Relaxed structures from a DFT study of Al(CH3)3 adsorbed on Cu(111)

They can include metastable forms and reference structures, such as a clean host or a free molecule. Learned potentials proposed many of the starting structures, and made any amorphous part.

A slab (AlC3Cu64H9), relaxed in rev-vdW-DF2 with the first 32 atoms held:
77
Lattice="10.2041 0 0 -5.102 8.837 0 0 0 22.5" pbc="T T F"
Cu 1.276 0.736 6
Cu 3.826 0.736 6
Cu 6.378 0.736 6
Cu 8.929 0.736 6
Cu 0 2.946 6
Cu 2.551 2.946 6
Cu 5.102 2.946 6
Cu 7.653 2.946 6
Cu -1.276 5.155 6
Cu 1.275 5.155 6
Cu 3.826 5.155 6
Cu 6.378 5.155 6
Cu -2.551 7.364 6
Cu 0 7.364 6
Cu 2.551 7.364 6
Cu 5.102 7.364 6
Cu 0 0 8.083
Cu 2.551 0 8.083
Cu 5.102 0 8.083
Cu 7.653 0 8.083
Cu -1.276 2.209 8.083
Cu 1.275 2.209 8.083
Cu 3.826 2.209 8.083
Cu 6.378 2.209 8.083
Cu -2.551 4.418 8.083
Cu 0 4.418 8.083
Cu 2.551 4.418 8.083
Cu 5.102 4.418 8.083
Cu -3.827 6.628 8.083
Cu -1.276 6.628 8.083
Cu 1.276 6.628 8.083
Cu 3.826 6.628 8.083
Cu 2.516 1.493 10.143
Cu 5.067 1.493 10.146
Cu 7.618 1.493 10.144
Cu 3.792 3.703 10.143
Cu 6.342 3.702 10.144
Cu 5.067 5.914 10.138
Cu -3.864 8.12 10.138
Cu -1.311 8.121 10.144
Cu 1.241 8.12 10.144
Cu 3.794 8.12 10.137
Cu -0.036 1.502 10.156
Cu -1.308 3.705 10.162
Cu 1.237 3.704 10.161
Cu -2.577 5.907 10.155
Cu -0.036 5.908 10.163
Cu 2.508 5.908 10.156
Cu 1.237 0.753 12.191
Cu 3.784 0.763 12.208
Cu 6.332 0.762 12.211
Cu 8.878 0.754 12.191
Cu 2.518 2.965 12.192
Cu 5.058 2.969 12.208
Cu 7.596 2.965 12.193
Cu 3.792 5.18 12.191
Cu 6.323 5.179 12.191
Cu -2.599 7.399 12.191
Cu -0.045 7.404 12.193
Cu 2.511 7.399 12.191
Cu 5.058 7.39 12.201
Cu -0.044 2.97 12.254
Cu -1.322 5.182 12.257
Cu 1.232 5.181 12.255
Al -0.042 4.441 14.53
H -0.921 1.915 14.844
H 1.703 6.473 14.836
H 0.866 1.931 14.857
H -2.667 4.926 14.855
H 2.586 4.92 14.853
H -1.774 6.473 14.858
C -0.035 2.518 15.095
C -1.706 5.402 15.101
C 1.627 5.405 15.088
H -0.046 2.643 16.199
H -1.597 5.337 16.204
H 1.511 5.352 16.192

A slab (AlC3Cu64H9), relaxed in rev-vdW-DF2 with the first 32 atoms held:
77
Lattice="10.2041 0 0 -5.102 8.837 0 0 0 22.5" pbc="T T F"
Cu 1.276 0.736 6
Cu 3.826 0.736 6
Cu 6.378 0.736 6
Cu 8.929 0.736 6
Cu 0 2.946 6
Cu 2.551 2.946 6
Cu 5.102 2.946 6
Cu 7.653 2.946 6
Cu -1.276 5.155 6
Cu 1.275 5.155 6
Cu 3.826 5.155 6
Cu 6.378 5.155 6
Cu -2.551 7.364 6
Cu 0 7.364 6
Cu 2.551 7.364 6
Cu 5.102 7.364 6
Cu 0 0 8.083
Cu 2.551 0 8.083
Cu 5.102 0 8.083
Cu 7.653 0 8.083
Cu -1.276 2.209 8.083
Cu 1.275 2.209 8.083
Cu 3.826 2.209 8.083
Cu 6.378 2.209 8.083
Cu -2.551 4.418 8.083
Cu 0 4.418 8.083
Cu 2.551 4.418 8.083
Cu 5.102 4.418 8.083
Cu -3.827 6.628 8.083
Cu -1.276 6.628 8.083
Cu 1.276 6.628 8.083
Cu 3.826 6.628 8.083
Cu -0.035 1.494 10.143
Cu 2.512 1.491 10.139
Cu 5.067 1.492 10.145
Cu 7.622 1.491 10.137
Cu 3.792 3.702 10.145
Cu 6.344 3.703 10.145
Cu 5.067 5.916 10.139
Cu -3.861 8.12 10.143
Cu 3.791 8.12 10.143
Cu -1.312 3.708 10.154
Cu 1.241 3.708 10.151
Cu -2.579 5.908 10.155
Cu -0.037 5.913 10.176
Cu 2.511 5.908 10.151
Cu -1.304 8.117 10.155
Cu 1.235 8.119 10.154
Cu 1.23 0.762 12.205
Cu 3.778 0.772 12.189
Cu 6.338 0.771 12.19
Cu 8.885 0.762 12.205
Cu -0.042 2.958 12.195
Cu 2.512 2.964 12.192
Cu 5.058 2.971 12.208
Cu 7.603 2.962 12.19
Cu 1.232 5.18 12.247
Cu 3.792 5.18 12.192
Cu 6.323 5.179 12.189
Cu -2.607 7.397 12.195
Cu 2.519 7.394 12.195
Cu 5.058 7.391 12.205
Cu -1.322 5.179 12.259
Cu -0.044 7.392 12.259
Al -0.038 5.913 14.524
H -1.774 3.876 14.843
H -2.673 5.419 14.834
H 0.81 8.46 14.82
H 1.71 3.901 14.868
H 2.58 5.459 14.89
H -0.975 8.416 14.857
C -1.708 4.949 15.076
C 1.623 4.968 15.122
C -0.063 7.841 15.077
H -1.594 5.021 16.18
H 1.502 5.019 16.225
H -0.034 7.708 16.18

A slab (AlC3Cu64H9), relaxed in rev-vdW-DF2 with the first 32 atoms held:
77
Lattice="10.2041 0 0 -5.102 8.837 0 0 0 22.5" pbc="T T F"
Cu 1.276 0.736 6
Cu 3.826 0.736 6
Cu 6.378 0.736 6
Cu 8.929 0.736 6
Cu 0 2.946 6
Cu 2.551 2.946 6
Cu 5.102 2.946 6
Cu 7.653 2.946 6
Cu -1.276 5.155 6
Cu 1.275 5.155 6
Cu 3.826 5.155 6
Cu 6.378 5.155 6
Cu -2.551 7.364 6
Cu 0 7.364 6
Cu 2.551 7.364 6
Cu 5.102 7.364 6
Cu 0 0 8.083
Cu 2.551 0 8.083
Cu 5.102 0 8.083
Cu 7.653 0 8.083
Cu -1.276 2.209 8.083
Cu 1.275 2.209 8.083
Cu 3.826 2.209 8.083
Cu 6.378 2.209 8.083
Cu -2.551 4.418 8.083
Cu 0 4.418 8.083
Cu 2.551 4.418 8.083
Cu 5.102 4.418 8.083
Cu -3.827 6.628 8.083
Cu -1.276 6.628 8.083
Cu 1.276 6.628 8.083
Cu 3.826 6.628 8.083
Cu -0.034 1.492 10.142
Cu 2.518 1.49 10.142
Cu 5.068 1.492 10.136
Cu 7.616 1.49 10.135
Cu -1.312 3.702 10.146
Cu 1.241 3.701 10.148
Cu 3.794 3.702 10.141
Cu 6.34 3.706 10.144
Cu -2.585 5.911 10.137
Cu -0.036 5.912 10.146
Cu 2.517 5.91 10.142
Cu -1.315 8.121 10.143
Cu 1.242 8.124 10.134
Cu 5.065 5.935 10.187
Cu -3.884 8.11 10.187
Cu 3.816 8.106 10.187
Cu 1.238 0.785 12.183
Cu 3.787 0.767 12.191
Cu 6.33 0.763 12.198
Cu 8.878 0.788 12.176
Cu -0.045 2.978 12.211
Cu 2.507 2.97 12.212
Cu 5.056 2.964 12.191
Cu 7.61 2.965 12.197
Cu -1.316 5.179 12.207
Cu 1.225 5.177 12.21
Cu 3.765 5.16 12.183
Cu 6.352 5.171 12.205
Cu -2.577 7.378 12.202
Cu -0.039 7.391 12.197
Cu 2.48 7.382 12.174
Cu 5.051 7.391 12.467
Al -3.75 6.593 14.441
H 3.604 7.204 14.577
C 4.613 7.637 14.626
H 4.545 8.735 14.642
H 5.324 4.239 14.933
H -2.354 8.793 14.937
H 7.09 4.144 15.125
H -1.338 7.348 15.142
C 6.215 4.797 15.262
C -2.357 7.744 15.271
H 4.946 7.377 15.662
H 6.109 4.976 16.35
H -2.572 7.744 16.357

A slab (AlC3Cu64H9), relaxed in rev-vdW-DF2 with the first 32 atoms held:
77
Lattice="10.2041 0 0 -5.102 8.837 0 0 0 22.5" pbc="T T F"
Cu 1.276 0.736 6
Cu 3.826 0.736 6
Cu 6.378 0.736 6
Cu 8.929 0.736 6
Cu 0 2.946 6
Cu 2.551 2.946 6
Cu 5.102 2.946 6
Cu 7.653 2.946 6
Cu -1.276 5.155 6
Cu 1.275 5.155 6
Cu 3.826 5.155 6
Cu 6.378 5.155 6
Cu -2.551 7.364 6
Cu 0 7.364 6
Cu 2.551 7.364 6
Cu 5.102 7.364 6
Cu 0 0 8.083
Cu 2.551 0 8.083
Cu 5.102 0 8.083
Cu 7.653 0 8.083
Cu -1.276 2.209 8.083
Cu 1.275 2.209 8.083
Cu 3.826 2.209 8.083
Cu 6.378 2.209 8.083
Cu -2.551 4.418 8.083
Cu 0 4.418 8.083
Cu 2.551 4.418 8.083
Cu 5.102 4.418 8.083
Cu -3.827 6.628 8.083
Cu -1.276 6.628 8.083
Cu 1.276 6.628 8.083
Cu 3.826 6.628 8.083
Cu -0.038 1.491 10.145
Cu 2.516 1.49 10.141
Cu 5.071 1.488 10.146
Cu 7.619 1.493 10.139
Cu -1.305 3.7 10.135
Cu 1.239 3.703 10.14
Cu 3.788 3.7 10.142
Cu 6.343 3.699 10.147
Cu -2.584 5.911 10.141
Cu 2.516 5.915 10.145
Cu 5.067 5.911 10.145
Cu -3.86 8.126 10.135
Cu 3.79 8.121 10.138
Cu -0.036 5.935 10.183
Cu -1.288 8.107 10.186
Cu 1.216 8.109 10.185
Cu 1.228 0.763 12.203
Cu 3.771 0.784 12.188
Cu 6.346 0.773 12.203
Cu 8.89 0.764 12.208
Cu -0.045 2.968 12.205
Cu 2.506 2.97 12.209
Cu 5.057 2.978 12.194
Cu 7.613 2.975 12.197
Cu -1.334 5.158 12.173
Cu 1.246 5.158 12.186
Cu 3.789 5.175 12.195
Cu 6.329 5.177 12.208
Cu -2.621 7.384 12.174
Cu 2.522 7.396 12.203
Cu 5.062 7.39 12.195
Cu -0.049 7.387 12.461
Al 1.341 8.191 14.439
H -0.57 6.029 14.61
C -0.489 7.125 14.62
H -1.494 7.571 14.596
H 2.78 6.017 14.944
H 5.257 1.67 14.95
H 7.021 1.823 15.115
H 3.766 7.485 15.14
C 6.17 1.142 15.266
C 2.756 7.067 15.273
H -0.136 7.35 15.657
H 6.089 0.961 16.355
H 2.543 7.07 16.359

A slab (AlC3Cu64H9), relaxed in rev-vdW-DF2 with the first 32 atoms held:
77
Lattice="10.2041 0 0 -5.102 8.837 0 0 0 22.5" pbc="T T F"
Cu 1.276 0.736 6
Cu 3.826 0.736 6
Cu 6.378 0.736 6
Cu 8.929 0.736 6
Cu 0 2.946 6
Cu 2.551 2.946 6
Cu 5.102 2.946 6
Cu 7.653 2.946 6
Cu -1.276 5.155 6
Cu 1.275 5.155 6
Cu 3.826 5.155 6
Cu 6.378 5.155 6
Cu -2.551 7.364 6
Cu 0 7.364 6
Cu 2.551 7.364 6
Cu 5.102 7.364 6
Cu 0 0 8.083
Cu 2.551 0 8.083
Cu 5.102 0 8.083
Cu 7.653 0 8.083
Cu -1.276 2.209 8.083
Cu 1.275 2.209 8.083
Cu 3.826 2.209 8.083
Cu 6.378 2.209 8.083
Cu -2.551 4.418 8.083
Cu 0 4.418 8.083
Cu 2.551 4.418 8.083
Cu 5.102 4.418 8.083
Cu -3.827 6.628 8.083
Cu -1.276 6.628 8.083
Cu 1.276 6.628 8.083
Cu 3.826 6.628 8.083
Cu -0.035 1.496 10.145
Cu 2.513 1.489 10.135
Cu 5.069 1.491 10.141
Cu 7.623 1.489 10.135
Cu -1.31 3.701 10.138
Cu 1.239 3.703 10.138
Cu 3.792 3.702 10.144
Cu 6.346 3.703 10.147
Cu -2.58 5.911 10.146
Cu 2.513 5.91 10.145
Cu 5.068 5.916 10.142
Cu -3.859 8.122 10.141
Cu 3.791 8.122 10.14
Cu -0.037 5.939 10.185
Cu -1.287 8.108 10.187
Cu 1.22 8.11 10.182
Cu 1.229 0.764 12.203
Cu 3.774 0.787 12.174
Cu 6.345 0.785 12.173
Cu 8.887 0.764 12.205
Cu -0.043 2.965 12.208
Cu 2.509 2.967 12.195
Cu 5.059 2.977 12.208
Cu 7.607 2.966 12.198
Cu -1.323 5.163 12.202
Cu 1.233 5.164 12.204
Cu 3.791 5.177 12.194
Cu 6.327 5.178 12.194
Cu -2.62 7.388 12.188
Cu 2.534 7.388 12.186
Cu 5.059 7.391 12.209
Cu -0.043 7.395 12.462
Al -0.047 5.788 14.439
C -0.045 7.906 14.62
H -0.963 8.511 14.635
H 0.833 8.566 14.571
H 2.554 5.622 14.944
H -2.648 5.66 14.946
H 1.777 4.031 15.12
H -1.891 4.062 15.142
C -1.733 5.143 15.274
C 1.633 5.113 15.266
H 0.014 7.487 15.655
H -1.62 5.326 16.36
H 1.523 5.283 16.354
